Relaxed crystal structures

Dy(OH)3 (P63/m), relaxed in r2SCAN:
{"group": "P6_3/m", "cell": {"a": 6.261, "c": 3.525}, "sites": [["Dy", "2c", "1/3", "2/3", 0.25], ["O", "6h", 0.3955, 0.0842, 0.25], ["H", "6h", 0.2765, 0.1386, 0.25]]}

DyO(OH) (P-421m), relaxed in r2SCAN:
{"group": "P-42_1m", "cell": {"a": 5.553, "c": 5.422}, "sites": [["Dy", "4e", 0.2801, 0.7801, 0.1995], ["O", "2a", 0, 0, 0], ["O", "2c", 0, 0.5, 1.0919], ["O", "4e", 0.1773, 0.6773, 0.6032], ["H", "4e", 0.2849, 0.7849, 0.6922]]}

DyO(OH) (P21/m), relaxed in r2SCAN:
{"group": "P2_1/m", "cell": {"a": 5.959, "b": 3.633, "c": 4.295, "beta": 109.02}, "sites": [["Dy", "2e", 0.1889, 0.25, 0.3327], ["O", "2e", 0.0497, 0.25, 0.7655], ["O", "2e", 0.5611, 0.25, 0.7511], ["H", "2e", 0.5766, 0.25, 0.9811]]}

DyHO (Pnma), relaxed in r2SCAN:
{"group": "Pnma", "cell": {"a": 7.502, "b": 3.751, "c": 5.307}, "sites": [["Dy", "4c", 0.126, 0.25, 0.2775], ["O", "4c", 0.3566, 0.25, 0.009], ["H", "4c", 0.3981, 0.25, 0.5093]]}

Dy2O3 (R-3), relaxed in r2SCAN:
{"group": "R-3", "cell": {"a": 5.827, "c": 15.709}, "sites": [["Dy", "3a", 0, 0, 0], ["Dy", "3b", 0, 0, 0.5], ["Dy", "6c", 0, 0, 0.2964], ["O", "18f", 0.302, 0.019, 0.4036]]}

Dy(OH)3 (P63/m), relaxed in r2SCAN:
{"group": "P6_3/m", "cell": {"a": 5.592, "c": 6.449}, "sites": [["Dy", "2b", 0, 0, 0], ["O", "6h", 0.3309, 0.1371, 0.25], ["H", "6h", 0.4878, 0.1062, 0.25]]}

DyHO (I4/mmm), relaxed in r2SCAN:
{"group": "I4/mmm", "cell": {"a": 3.825, "c": 11.216}, "sites": [["Dy", "4e", 0, 0, 0.1494], ["O", "4d", 0, 0.5, 0.25], ["H", "4c", 0, 0.5, 0]]}

Dy2O3 (P6322), relaxed in r2SCAN:
{"group": "P6_322", "cell": {"a": 5.601, "c": 5.592}, "sites": [["Dy", "2b", 0, 0, 0.25], ["Dy", "2c", "1/3", "2/3", 0.25], ["O", "6g", 0.3164, 0, 0]]}
